Relaxed structures from a DFT study of these cases:
- bis(ethylcyclopentadienyl)ruthenium adsorbed on a full inhibitor layer of acetylacetone (enol) (bound by Hacac + OH* → C5H7O2* + H2O; 2.8 per nm²) on Cu2O(100) with 5.6 bridging OH per nm² (a model of copper's native oxide)
- the reaction Ru(EtCp)2 → C14H17Ru* + H* (by C-H scission, and then H2O leaves to the gas; Ru(EtCp)2 = bis(ethylcyclopentadienyl)ruthenium) at a full inhibitor layer of acetylacetone (enol) (bound by Hacac + OH* → C5H7O2* + H2O; 2.8 per nm²) on Cu2O(100) with 5.6 bridging OH per nm² (a model of copper's native oxide)
- the reaction [C5H7O2]* + Ru(EtCp)2 → EtCp* + [C5H7O2]Ru(EtCp)* (Ru(EtCp)2 = bis(ethylcyclopentadienyl)ruthenium) at a full inhibitor layer of acetylacetone (enol) (bound by Hacac + OH* → C5H7O2* + H2O; 2.8 per nm²) on Cu2O(100) with 5.6 bridging OH per nm² (a model of copper's native oxide)
- bis(ethylcyclopentadienyl)ruthenium adsorbed on a full inhibitor layer of acetylacetone (enol) (bound by Hacac + OH* → C5H7O2* + H2O; 2.8 per nm²), less one molecule per cell, on Cu2O(100) with 5.6 bridging OH per nm² (a model of copper's native oxide)
- the reaction Ru(EtCp)2 → C14H17Ru* + H* (by C-H scission, and then H2O leaves to the gas; Ru(EtCp)2 = bis(ethylcyclopentadienyl)ruthenium) at a full inhibitor layer of acetylacetone (enol) (bound by Hacac + OH* → C5H7O2* + H2O; 2.8 per nm²), less one molecule per cell, on Cu2O(100) with 5.6 bridging OH per nm² (a model of copper's native oxide)

They can include metastable forms and reference structures, such as a clean host or a free molecule. Learned potentials proposed many of the starting structures, and made any amorphous part.

A slab (C29Cu64H52O43Ru), relaxed in r2SCAN+rVV10 with the first 56 atoms held:
189
Lattice="11.9648 0 0 0 11.9648 0 0 0 30" pbc="T T F"
H 2.984 0.804 6.008
H 8.967 0.816 6.012
H 5.975 3.802 6.002
H 11.955 3.81 6.005
H 2.991 6.791 6.003
H 8.97 6.787 6
H 5.982 9.79 6.003
H 11.963 9.783 6.015
O 5.976 2.989 6.521
O 11.957 2.994 6.521
O 2.989 5.976 6.522
O 8.971 5.975 6.521
O 5.98 8.975 6.521
O 11.962 8.967 6.53
O 2.984 11.954 6.526
O 8.966 11.963 6.525
Cu 1.565 0.014 7.71
Cu 4.402 0.014 7.711
Cu 7.549 0.019 7.712
Cu 10.384 0.017 7.71
Cu 1.411 3.013 7.706
Cu 4.558 3.011 7.706
Cu 7.394 3.013 7.707
Cu 10.54 3.014 7.707
Cu 1.57 6.001 7.707
Cu 4.406 5.999 7.709
Cu 7.552 5.999 7.706
Cu 10.388 6.001 7.708
Cu 1.416 8.988 7.714
Cu 4.563 8.997 7.707
Cu 7.397 8.995 7.708
Cu 10.542 8.988 7.713
O 5.975 0.001 8.656
O 2.984 2.989 8.651
O 8.967 2.991 8.653
O 5.98 5.982 8.652
O 11.962 5.983 8.652
O 2.992 8.972 8.655
O 8.968 8.971 8.656
O 11.957 11.963 8.655
Cu 2.983 1.487 9.713
Cu 5.978 1.505 9.71
Cu 8.969 1.488 9.714
Cu 11.959 1.503 9.708
Cu 2.985 4.491 9.708
Cu 5.98 4.481 9.716
Cu 8.97 4.493 9.71
Cu 11.96 4.482 9.714
Cu 2.989 7.469 9.715
Cu 5.978 7.486 9.708
Cu 8.969 7.469 9.718
Cu 11.961 7.485 9.71
Cu 2.986 10.476 9.71
Cu 5.977 10.463 9.717
Cu 8.969 10.476 9.71
Cu 11.958 10.46 9.715
O 8.889 0 10.786
O 6.011 2.991 10.79
O 11.931 2.989 10.787
O 2.928 5.976 10.793
O 9.016 5.978 10.796
O 0.066 8.968 10.788
O 5.938 8.971 10.791
O 3.074 11.961 10.784
Cu 10.393 0.005 11.827
Cu 4.496 2.963 11.824
Cu 7.498 5.983 11.843
Cu 10.507 8.941 11.814
Cu 7.464 8.957 11.809
Cu 1.553 11.919 11.802
Cu 1.451 2.977 11.856
Cu 7.505 3.015 11.864
Cu 10.488 3.011 11.922
Cu 10.499 5.943 11.903
Cu 4.41 6.01 11.873
Cu 1.543 8.945 11.895
Cu 4.476 8.947 11.909
Cu 4.542 11.947 11.894
Cu 7.484 0.026 11.966
Cu 1.509 5.949 11.965
O 8.982 8.973 12.836
O 11.961 11.929 12.768
O 2.979 2.938 12.861
O 5.956 6.017 12.857
O 5.99 0.008 13.035
O 8.98 3.029 12.953
O 0.008 5.894 13.015
O 3.007 8.921 13.008
Cu 0.157 1.512 13.731
Cu 3.093 1.378 13.823
Cu 3.159 4.536 13.761
Cu 5.968 4.464 13.83
Cu 9.011 7.429 13.837
Cu 11.896 7.538 13.846
Cu 11.927 10.389 13.755
Cu 9.064 10.532 13.807
Cu 5.962 1.622 13.908
Cu 8.938 4.631 13.872
Cu 6.147 7.532 13.864
Cu 6.151 10.378 13.924
Cu 3.123 10.532 13.89
Cu 8.993 1.478 13.98
Cu 0.031 4.368 14.085
Cu 2.999 7.379 14.063
O 5.979 3.077 15.044
O 6.481 8.929 15.009
O 11.923 9.015 14.972
O 3.189 0.005 15.064
O 0.248 2.774 15.106
O 3.225 5.822 15.136
O 8.986 6.055 15.06
O 9.14 11.909 15.085
H 6.877 3.079 15.438
H 0.856 8.994 15.365
H 4.06 0.038 15.485
H 9.872 5.99 15.471
O 8.537 2.631 15.819
O 2.404 8.394 15.944
H 6.002 8.899 15.853
O 11.464 5.34 15.998
H 11.904 0.395 16.161
H 2.707 3.452 16.194
H 10.391 9.977 16.326
C 0.192 2.496 16.38
C 2.999 5.548 16.392
C 9.263 11.79 16.381
H 1.587 0.892 16.466
H 4.353 3.921 16.556
H 8.666 9.78 16.64
H 6.448 11.095 16.588
C 0.546 1.095 16.745
C 3.307 4.145 16.795
H 5.544 6.677 16.783
H 3.96 10.024 16.777
H 8.058 7.583 16.93
C 9.537 10.409 16.863
C 8.683 2.185 16.983
C 2.135 7.798 17.019
C 11.42 4.764 17.113
C 9.116 0.868 17.277
C 11.813 3.422 17.345
C 2.508 6.463 17.304
C 5.916 10.871 17.504
C 4.6 10.313 17.6
C 6.059 6.956 17.692
H 0.25 8.468 17.698
H 0.397 0.9 17.806
H 3.11 3.965 17.85
H 8.324 4.122 17.817
C 7.397 7.449 17.776
H 9.713 10.391 17.937
H 9.924 5.987 17.992
C 1.295 8.548 18.02
H 1.555 9.606 18
C 8.287 3.079 18.129
H 9.259 0.62 18.32
C 10.889 5.559 18.274
H 2.305 6.089 18.299
H 7.251 2.849 18.404
H 11.782 3.064 18.365
H 11.563 6.395 18.471
Ru 6.007 8.958 18.584
C 6.393 11.103 18.828
H 9.687 8.399 18.876
H 8.908 2.918 19.012
C 5.536 6.882 19.019
H 1.379 8.15 19.033
C 4.278 10.21 18.989
H 7.346 11.54 19.082
H 10.775 4.97 19.183
C 7.712 7.686 19.153
H 4.546 6.551 19.289
H 3.359 9.827 19.405
C 9.047 8.084 19.704
C 5.387 10.691 19.757
C 6.552 7.333 19.917
H 9.523 7.19 20.126
H 8.587 10.09 20.363
C 9.004 9.169 20.772
H 6.461 7.392 20.992
H 5.542 1.065 21.217
H 10.004 9.376 21.158
C 5.428 10.861 21.241
H 3.9 0.439 21.335
H 8.376 8.871 21.615
H 6.451 10.714 21.596
C 4.929 0.28 21.664
H 4.817 10.085 21.711
H 4.962 0.397 22.749

A slab (C29Cu64H52O43Ru), relaxed in r2SCAN+rVV10 with the first 56 atoms held:
189
Lattice="11.9648 0 0 0 11.9648 0 0 0 30" pbc="T T F"
H 2.984 0.804 6.008
H 8.967 0.816 6.012
H 5.975 3.802 6.002
H 11.955 3.81 6.005
H 2.991 6.791 6.003
H 8.97 6.787 6
H 5.982 9.79 6.003
H 11.963 9.783 6.015
O 5.976 2.989 6.521
O 11.957 2.994 6.521
O 2.989 5.976 6.522
O 8.971 5.975 6.521
O 5.98 8.975 6.521
O 11.962 8.967 6.53
O 2.984 11.954 6.526
O 8.966 11.963 6.525
Cu 1.565 0.014 7.71
Cu 4.402 0.014 7.711
Cu 7.549 0.019 7.712
Cu 10.384 0.017 7.71
Cu 1.411 3.013 7.706
Cu 4.558 3.011 7.706
Cu 7.394 3.013 7.707
Cu 10.54 3.014 7.707
Cu 1.57 6.001 7.707
Cu 4.406 5.999 7.709
Cu 7.552 5.999 7.706
Cu 10.388 6.001 7.708
Cu 1.416 8.988 7.714
Cu 4.563 8.997 7.707
Cu 7.397 8.995 7.708
Cu 10.542 8.988 7.713
O 5.975 0.001 8.656
O 2.984 2.989 8.651
O 8.967 2.991 8.653
O 5.98 5.982 8.652
O 11.962 5.983 8.652
O 2.992 8.972 8.655
O 8.968 8.971 8.656
O 11.957 11.963 8.655
Cu 2.983 1.487 9.713
Cu 5.978 1.505 9.71
Cu 8.969 1.488 9.714
Cu 11.959 1.503 9.708
Cu 2.985 4.491 9.708
Cu 5.98 4.481 9.716
Cu 8.97 4.493 9.71
Cu 11.96 4.482 9.714
Cu 2.989 7.469 9.715
Cu 5.978 7.486 9.708
Cu 8.969 7.469 9.718
Cu 11.961 7.485 9.71
Cu 2.986 10.476 9.71
Cu 5.977 10.463 9.717
Cu 8.969 10.476 9.71
Cu 11.958 10.46 9.715
O 5.975 2.991 10.789
O 11.948 2.99 10.787
O 2.944 5.976 10.794
O 9.026 5.98 10.789
O 0.007 8.969 10.79
O 5.925 8.97 10.791
O 3.074 11.962 10.789
O 8.931 11.963 10.788
Cu 4.47 2.943 11.841
Cu 7.482 2.985 11.841
Cu 7.507 5.976 11.825
Cu 7.424 8.981 11.849
Cu 10.461 8.967 11.841
Cu 1.563 11.931 11.827
Cu 10.417 0.013 11.859
Cu 1.447 2.958 11.884
Cu 10.492 2.993 11.902
Cu 10.508 5.941 11.89
Cu 4.429 5.994 11.872
Cu 1.493 8.955 11.876
Cu 4.437 8.956 11.874
Cu 4.549 11.94 11.897
Cu 7.517 0.011 11.953
Cu 1.516 5.951 11.953
O 0.016 11.955 12.814
O 2.966 2.901 12.9
O 8.969 2.966 12.908
O 5.983 5.988 12.851
O 8.941 9.025 12.88
O 0.013 5.898 12.998
O 2.965 8.947 12.97
O 6.024 11.945 13.015
Cu 0.085 1.518 13.816
Cu 5.949 4.43 13.817
Cu 3.152 4.526 13.751
Cu 8.917 4.572 13.814
Cu 8.957 7.445 13.812
Cu 11.89 7.534 13.841
Cu 11.935 10.399 13.775
Cu 3.101 1.347 13.867
Cu 5.94 1.589 13.896
Cu 5.909 7.506 13.868
Cu 5.925 10.352 13.916
Cu 3.085 10.537 13.896
Cu 9.073 10.545 13.896
Cu 9.006 1.438 13.966
Cu 2.996 7.411 14.036
Cu 11.917 4.378 14.07
O 5.939 3.043 15.033
O 8.904 6.019 14.966
O 5.704 8.907 15.03
O 11.918 9.005 14.971
O 3.176 5.843 15.097
O 3.176 11.942 15.112
O 0.112 2.818 15.152
O 9.129 11.926 15.158
H 6.835 3.044 15.431
H 9.762 5.972 15.435
H 0.851 8.979 15.369
H 4.051 11.937 15.525
O 8.502 2.652 15.766
H 6.256 8.886 15.828
O 2.412 8.445 15.91
O 11.373 5.424 15.959
H 2.769 3.497 16.196
H 10.61 10.124 16.337
H 0.121 0.515 16.357
C 0.246 2.638 16.438
C 3.032 5.598 16.368
C 9.43 11.905 16.43
H 1.746 1.13 16.501
H 4.409 3.989 16.531
H 8.171 7.66 16.539
H 6.53 11.158 16.54
C 3.364 4.205 16.783
C 0.719 1.286 16.851
C 8.811 2.312 16.933
H 8.961 9.914 16.928
C 2.249 7.878 17.02
H 4.199 9.868 16.972
C 9.833 10.577 16.965
C 11.546 4.953 17.108
H 5.771 6.59 17.101
C 9.339 1.039 17.265
C 2.605 6.537 17.292
C 0.011 3.627 17.374
C 7.742 7.565 17.527
C 6.114 10.901 17.507
H 8.485 4.299 17.646
C 4.869 10.233 17.739
H 3.182 4.034 17.842
C 6.479 6.967 17.828
H 0.548 8.862 17.808
H 0.673 1.148 17.93
C 8.522 3.285 18.045
H 11.409 6.879 18.005
H 10.166 10.644 18
C 1.589 8.695 18.103
H 2.06 9.677 18.153
H 9.628 0.879 18.296
C 11.231 5.842 18.282
H 2.464 6.178 18.303
H 0.16 3.352 18.41
H 7.534 3.052 18.458
H 10.168 5.747 18.525
Ru 6.482 9.022 18.578
C 8.36 7.93 18.764
C 6.703 11.191 18.775
H 9.247 3.214 18.857
H 9.326 8.397 18.878
H 7.646 11.693 18.922
H 5.389 4.359 19.146
H 1.608 8.213 19.08
H 11.806 5.581 19.172
C 4.7 10.12 19.154
C 6.309 6.956 19.251
H 4.241 6.563 19.497
H 3.868 9.654 19.662
C 7.482 7.545 19.823
C 5.834 10.708 19.804
C 5.179 6.338 20.008
C 5.347 4.822 20.134
H 4.516 4.375 20.683
H 6.274 4.575 20.656
H 7.659 7.675 20.881
H 5.119 6.792 21.001
H 8.059 10.131 21.35
C 6.021 10.856 21.281
H 7.931 11.889 21.303
H 5.468 11.742 21.618
C 7.478 10.983 21.709
H 5.556 10.001 21.782
H 7.564 11.03 22.796

A slab (C15Cu64H34O43), relaxed in r2SCAN+rVV10 with the first 56 atoms held:
156
Lattice="11.9648 0 0 0 11.9648 0 0 0 27.5" pbc="T T F"
H 2.984 0.804 6.008
H 8.967 0.816 6.012
H 5.975 3.802 6.002
H 11.955 3.81 6.005
H 2.991 6.791 6.003
H 8.97 6.787 6
H 5.982 9.79 6.003
H 11.963 9.783 6.015
O 5.976 2.989 6.521
O 11.957 2.994 6.521
O 2.989 5.976 6.522
O 8.971 5.975 6.521
O 5.98 8.975 6.521
O 11.962 8.967 6.53
O 2.984 11.954 6.526
O 8.966 11.963 6.525
Cu 1.565 0.014 7.71
Cu 4.402 0.014 7.711
Cu 7.549 0.019 7.711
Cu 10.384 0.017 7.71
Cu 1.411 3.013 7.706
Cu 4.558 3.011 7.706
Cu 7.394 3.013 7.707
Cu 10.54 3.014 7.707
Cu 1.57 6.001 7.706
Cu 4.406 5.999 7.708
Cu 7.552 5.999 7.706
Cu 10.388 6.001 7.708
Cu 1.416 8.988 7.714
Cu 4.563 8.997 7.706
Cu 7.397 8.995 7.708
Cu 10.542 8.988 7.713
O 5.975 0.001 8.656
O 2.984 2.989 8.651
O 8.967 2.991 8.653
O 5.98 5.982 8.652
O 11.962 5.983 8.652
O 2.992 8.972 8.655
O 8.968 8.971 8.656
O 11.957 11.963 8.655
Cu 2.983 1.487 9.713
Cu 5.978 1.505 9.71
Cu 8.969 1.488 9.714
Cu 11.959 1.503 9.708
Cu 2.985 4.491 9.708
Cu 5.98 4.481 9.716
Cu 8.97 4.493 9.71
Cu 11.96 4.482 9.714
Cu 2.989 7.469 9.715
Cu 5.978 7.486 9.708
Cu 8.969 7.469 9.718
Cu 11.961 7.485 9.71
Cu 2.986 10.476 9.71
Cu 5.977 10.463 9.717
Cu 8.969 10.476 9.71
Cu 11.958 10.46 9.715
O 3.022 0 10.79
O 0.003 2.989 10.79
O 5.974 2.99 10.794
O 2.958 5.974 10.791
O 8.963 5.978 10.793
O 0.015 8.971 10.784
O 5.966 8.97 10.786
O 8.983 11.963 10.791
Cu 7.5 2.986 11.828
Cu 7.469 8.945 11.835
Cu 1.45 2.991 11.917
Cu 4.476 2.986 11.864
Cu 10.507 3.005 11.901
Cu 1.51 5.99 11.919
Cu 4.404 5.996 11.918
Cu 7.458 5.976 11.859
Cu 10.463 5.972 11.864
Cu 10.497 8.936 11.862
Cu 1.508 8.967 11.854
Cu 4.484 8.965 11.866
Cu 1.537 11.937 11.87
Cu 4.519 11.922 11.863
Cu 7.536 11.951 11.915
Cu 10.446 11.962 11.897
O 2.977 2.978 12.936
O 8.985 2.981 12.907
O 5.942 5.997 12.912
O 11.955 5.969 12.933
O 8.974 8.948 12.885
O 2.994 8.96 12.92
O 0.017 11.928 12.902
O 6.018 11.893 12.941
Cu 3.174 1.398 13.849
Cu 6.053 1.53 13.833
Cu 6.058 4.404 13.811
Cu 8.927 4.581 13.837
Cu 9.066 10.502 13.848
Cu 9.074 1.432 13.95
Cu 0.037 1.52 13.862
Cu 3.017 4.533 13.911
Cu 3.022 7.391 13.935
Cu 8.957 7.394 13.856
Cu 0.04 7.546 13.89
Cu 5.999 7.547 13.887
Cu 6.096 10.333 13.905
Cu 0.08 10.367 13.861
Cu 3.143 10.521 13.894
Cu 0.009 4.412 13.953
O 6.143 2.972 14.971
O 8.916 5.997 15.039
O 3.318 0.001 15.056
O 0.08 2.898 15.116
O 6.119 8.933 15.117
O 0.138 8.978 15.066
O 9.142 11.879 15.109
O 3.065 5.92 15.165
H 7.039 2.966 15.364
H 1.041 8.952 15.438
H 4.221 11.961 15.401
H 9.796 5.962 15.463
H 6.999 8.845 15.507
O 8.723 2.623 15.776
O 11.517 5.566 15.794
O 2.783 8.66 15.754
H 4.775 4.121 16.212
H 1.847 1.207 16.299
H 10.507 9.97 16.347
C 0.473 2.839 16.364
C 3.612 5.907 16.36
C 9.383 11.79 16.39
H 0.178 0.749 16.584
H 8.795 9.775 16.69
C 0.934 1.501 16.83
C 3.461 8.37 16.772
C 9.059 2.248 16.926
H 3.154 3.9 16.857
C 4.021 4.568 16.868
C 0.08 5.253 16.89
C 9.663 10.413 16.891
C 3.815 7.041 17.121
H 4.842 9.906 17.146
C 0.5 3.934 17.207
C 9.39 0.907 17.252
H 0.515 7.264 17.415
H 9.383 4.234 17.611
C 3.948 9.502 17.632
H 3.198 10.292 17.663
H 1.12 1.485 17.904
H 4.413 4.626 17.883
C 0.235 6.338 17.92
C 9.049 3.281 18.021
H 9.865 10.4 17.961
H 4.33 6.897 18.061
H 0.893 3.764 18.201
H 9.644 0.695 18.282
H 8.016 3.416 18.359
H 11.23 6.511 18.398
H 4.219 9.185 18.639
H 0.964 6.092 18.692
H 9.66 2.998 18.876

A slab (C15Cu64H34O43), relaxed in r2SCAN+rVV10 with the first 56 atoms held:
156
Lattice="11.9648 0 0 0 11.9648 0 0 0 27.5" pbc="T T F"
H 2.984 0.804 6.008
H 8.967 0.816 6.012
H 5.975 3.802 6.002
H 11.955 3.81 6.005
H 2.991 6.791 6.003
H 8.97 6.787 6
H 5.982 9.79 6.003
H 11.963 9.783 6.015
O 5.976 2.989 6.521
O 11.957 2.994 6.521
O 2.989 5.976 6.522
O 8.971 5.975 6.521
O 5.98 8.975 6.521
O 11.962 8.967 6.53
O 2.984 11.954 6.526
O 8.966 11.963 6.525
Cu 1.565 0.014 7.71
Cu 4.402 0.014 7.711
Cu 7.549 0.019 7.711
Cu 10.384 0.017 7.71
Cu 1.411 3.013 7.706
Cu 4.558 3.011 7.706
Cu 7.394 3.013 7.707
Cu 10.54 3.014 7.707
Cu 1.57 6.001 7.706
Cu 4.406 5.999 7.708
Cu 7.552 5.999 7.706
Cu 10.388 6.001 7.708
Cu 1.416 8.988 7.714
Cu 4.563 8.997 7.706
Cu 7.397 8.995 7.708
Cu 10.542 8.988 7.713
O 5.975 0.001 8.656
O 2.984 2.989 8.651
O 8.967 2.991 8.653
O 5.98 5.982 8.652
O 11.962 5.983 8.652
O 2.992 8.972 8.655
O 8.968 8.971 8.656
O 11.957 11.963 8.655
Cu 2.983 1.487 9.713
Cu 5.978 1.505 9.71
Cu 8.969 1.488 9.714
Cu 11.959 1.503 9.708
Cu 2.985 4.491 9.708
Cu 5.98 4.481 9.716
Cu 8.97 4.493 9.71
Cu 11.96 4.482 9.714
Cu 2.989 7.469 9.715
Cu 5.978 7.486 9.708
Cu 8.969 7.469 9.718
Cu 11.961 7.485 9.71
Cu 2.986 10.476 9.71
Cu 5.977 10.463 9.717
Cu 8.969 10.476 9.71
Cu 11.958 10.46 9.715
O 3.025 0 10.794
O 6.036 2.991 10.792
O 11.916 2.989 10.786
O 2.978 5.974 10.795
O 8.991 5.976 10.796
O 0.037 8.97 10.786
O 5.911 8.971 10.784
O 8.945 11.963 10.789
Cu 4.518 2.953 11.82
Cu 7.417 8.933 11.823
Cu 10.495 8.915 11.828
Cu 1.435 2.966 11.855
Cu 7.53 2.99 11.871
Cu 10.484 2.996 11.933
Cu 1.528 5.99 11.927
Cu 4.449 6.001 11.895
Cu 7.489 5.987 11.864
Cu 10.489 5.98 11.878
Cu 1.512 8.972 11.882
Cu 4.434 8.975 11.879
Cu 1.521 11.916 11.851
Cu 10.421 11.935 11.874
Cu 4.516 11.953 11.882
Cu 7.511 11.952 11.932
O 2.984 2.917 12.83
O 8.951 8.898 12.818
O 5.975 6.026 12.917
O 11.955 11.89 12.874
O 8.99 2.97 12.985
O 0.015 5.995 12.958
O 2.974 8.985 12.988
O 6.004 11.941 12.978
Cu 3.059 4.504 13.748
Cu 3.055 1.392 13.841
Cu 0.031 1.515 13.786
Cu 6.05 4.441 13.837
Cu 8.963 7.382 13.844
Cu 9.047 10.46 13.762
Cu 6.034 1.574 13.881
Cu 8.964 4.59 13.872
Cu 0.085 7.576 13.911
Cu 5.892 7.576 13.901
Cu 0.077 10.357 13.878
Cu 5.877 10.372 13.923
Cu 3.026 10.6 13.887
Cu 9.024 1.413 14.015
Cu 0.008 4.445 13.999
Cu 2.98 7.408 13.998
O 6.111 3.024 15.021
O 3.094 0.047 15.11
O 0.092 2.875 15.072
O 3.098 5.834 15.066
O 8.974 6.013 15.06
O 0.17 8.993 15.113
O 5.776 8.967 15.119
O 9.082 11.794 15.07
H 7.007 3.018 15.409
H 3.973 0.042 15.514
H 9.864 6.001 15.462
H 4.872 8.942 15.474
H 1.075 8.989 15.474
O 8.725 2.519 15.899
O 11.594 5.555 15.864
O 2.908 8.547 15.936
H 2.748 3.556 16.257
C 3.221 5.626 16.344
H 8.183 9.607 16.309
H 9.947 9.679 16.349
H 11.595 0.639 16.365
H 1.361 0.944 16.389
C 0.151 2.696 16.364
H 4.466 3.908 16.355
C 8.981 11.575 16.355
C 3.483 4.212 16.736
C 0.401 1.289 16.792
C 9.035 10.137 16.752
C 8.715 2.003 17.042
C 11.716 5.078 17.018
C 2.942 8.004 17.076
C 8.843 0.612 17.296
C 0.021 3.712 17.292
C 3.131 6.624 17.304
H 3.444 4.069 17.815
H 9.008 10.011 17.833
H 0.394 1.184 17.876
H 8.563 3.953 17.899
H 0.029 6.972 17.947
H 1.907 9.549 18.108
C 8.512 2.916 18.226
C 11.512 6.021 18.175
H 8.8 0.295 18.33
H 0.115 3.424 18.331
H 10.44 6.217 18.275
H 3.204 6.299 18.333
C 2.785 8.917 18.264
H 3.649 9.585 18.312
H 7.531 2.727 18.672
H 9.262 2.73 18.998
H 11.883 5.625 19.12
H 2.693 8.382 19.207

A slab (C29Cu64H52O43Ru), relaxed in r2SCAN+rVV10 with the first 56 atoms held:
189
Lattice="11.9648 0 0 0 11.9648 0 0 0 30" pbc="T T F"
H 2.984 0.804 6.008
H 8.967 0.816 6.012
H 5.975 3.802 6.002
H 11.955 3.81 6.005
H 2.991 6.791 6.003
H 8.97 6.787 6
H 5.982 9.79 6.003
H 11.963 9.783 6.015
O 5.976 2.989 6.521
O 11.957 2.994 6.521
O 2.989 5.976 6.522
O 8.971 5.975 6.521
O 5.98 8.975 6.521
O 11.962 8.967 6.53
O 2.984 11.954 6.526
O 8.966 11.963 6.525
Cu 1.565 0.014 7.71
Cu 4.402 0.014 7.711
Cu 7.549 0.019 7.712
Cu 10.384 0.017 7.71
Cu 1.411 3.013 7.706
Cu 4.558 3.011 7.706
Cu 7.394 3.013 7.707
Cu 10.54 3.014 7.707
Cu 1.57 6.001 7.707
Cu 4.406 5.999 7.709
Cu 7.552 5.999 7.706
Cu 10.388 6.001 7.708
Cu 1.416 8.988 7.714
Cu 4.563 8.997 7.707
Cu 7.397 8.995 7.708
Cu 10.542 8.988 7.713
O 5.975 0.001 8.656
O 2.984 2.989 8.651
O 8.967 2.991 8.653
O 5.98 5.982 8.652
O 11.962 5.983 8.652
O 2.992 8.972 8.655
O 8.968 8.971 8.656
O 11.957 11.963 8.655
Cu 2.983 1.487 9.713
Cu 5.978 1.505 9.71
Cu 8.969 1.488 9.714
Cu 11.959 1.503 9.708
Cu 2.985 4.491 9.708
Cu 5.98 4.481 9.716
Cu 8.97 4.493 9.71
Cu 11.96 4.482 9.714
Cu 2.989 7.469 9.715
Cu 5.978 7.486 9.708
Cu 8.969 7.469 9.718
Cu 11.961 7.485 9.71
Cu 2.986 10.476 9.71
Cu 5.977 10.463 9.717
Cu 8.969 10.476 9.71
Cu 11.958 10.46 9.715
O 8.977 0.001 10.797
O 0.02 2.986 10.789
O 5.976 2.992 10.774
O 3.016 5.975 10.803
O 8.897 5.98 10.795
O 0 8.97 10.781
O 5.905 8.972 10.791
O 3.091 11.96 10.787
Cu 4.47 2.999 11.816
Cu 7.493 3.015 11.803
Cu 10.419 5.895 11.831
Cu 7.419 9.005 11.845
Cu 10.425 8.973 11.787
Cu 1.588 11.954 11.835
Cu 10.473 0.068 11.869
Cu 1.487 2.985 11.891
Cu 10.5 3.011 11.865
Cu 1.529 5.903 11.881
Cu 4.456 6.132 11.942
Cu 7.418 6.138 11.899
Cu 1.48 8.901 11.872
Cu 4.423 8.91 11.906
Cu 4.583 11.877 11.875
Cu 7.543 11.924 11.95
O 0.068 0.046 12.859
O 3.007 2.978 12.916
O 8.977 3.046 12.868
O 11.944 5.765 12.854
O 8.945 9.061 12.876
O 5.947 6.374 12.985
O 2.927 8.806 12.997
O 6.045 11.802 13.002
Cu 5.94 1.527 13.701
Cu 5.892 4.657 13.678
Cu 11.818 7.402 13.676
Cu 5.905 10.052 13.724
Cu 11.932 10.378 13.693
Cu 3.146 1.376 13.805
Cu 3.067 4.594 13.81
Cu 8.899 4.639 13.791
Cu 8.98 7.489 13.827
Cu 3.059 10.434 13.837
Cu 9.263 10.611 13.825
Cu 0.263 1.537 13.901
Cu 9.085 1.484 13.87
Cu 0.085 4.329 14.028
Cu 2.656 7.339 14.101
Cu 6.146 7.777 14.295
O 5.907 3.094 14.669
O 11.645 8.893 14.739
O 8.934 6.057 15.008
O 3.187 11.898 14.964
O 9.355 0.041 15.088
O 0.315 2.86 15.214
H 6.749 3.098 15.169
O 2.837 5.825 15.224
H 9.811 5.985 15.45
H 0.38 8.792 15.42
H 4.041 11.837 15.415
C 5.919 9.219 15.576
O 8.369 2.59 15.676
H 7.383 6.053 15.677
O 6.403 6.111 15.797
O 11.353 5.416 15.878
H 3.82 8.582 16.011
H 7.702 10.532 16.002
H 3.267 3.492 16.219
H 11.444 10.739 16.239
C 9.807 0.123 16.312
O 1.706 8.195 16.252
C 4.645 9.227 16.261
C 6.688 10.254 16.25
H 2.121 1.35 16.466
C 0.562 2.8 16.494
H 4.76 4.36 16.475
C 3.036 5.59 16.491
H 6.274 6.786 16.492
H 5.522 1.618 16.551
H 9.928 9.986 16.637
H 0.53 0.688 16.683
C 8.908 2.402 16.793
C 3.717 4.303 16.802
C 10.525 10.885 16.817
C 1.167 1.526 16.973
C 11.658 5.072 17.046
C 9.638 1.231 17.122
C 4.611 10.264 17.239
C 5.884 10.919 17.236
C 0.298 3.833 17.372
H 8.776 4.441 17.35
C 2.002 7.693 17.359
C 2.662 6.45 17.508
C 5.368 1.374 17.605
H 4.303 1.173 17.749
C 8.719 3.467 17.838
H 11.329 7.04 17.804
Ru 6.121 8.841 17.84
H 3.762 10.547 17.846
H 7.274 0.409 17.916
H 3.668 4.059 17.863
H 10.765 10.972 17.874
C 6.214 0.176 18.037
H 8.125 6.676 17.962
H 10.073 1.176 18.111
H 1.31 1.521 18.053
H 5.617 2.263 18.19
C 11.304 6.013 18.168
H 7.71 3.378 18.253
H 5.534 5.993 18.349
H 0.557 3.664 18.409
H 0.891 9.189 18.419
H 10.284 5.801 18.503
H 2.882 6.121 18.516
C 7.409 7.208 18.572
C 1.693 8.476 18.613
H 9.635 8.848 18.622
H 9.441 3.4 18.651
C 6.038 6.849 18.772
H 2.591 9.035 18.895
H 0 5.899 19.027
H 6.048 11.942 19.1
H 8.567 11.06 19.179
C 7.69 8.388 19.329
H 1.431 7.831 19.452
C 9.048 8.98 19.535
C 5.458 7.817 19.641
C 9.038 10.445 19.948
H 4.436 7.826 19.988
C 6.472 8.766 19.98
H 10.053 10.813 20.11
H 9.559 8.391 20.309
H 6.341 9.62 20.628
H 8.488 10.59 20.879
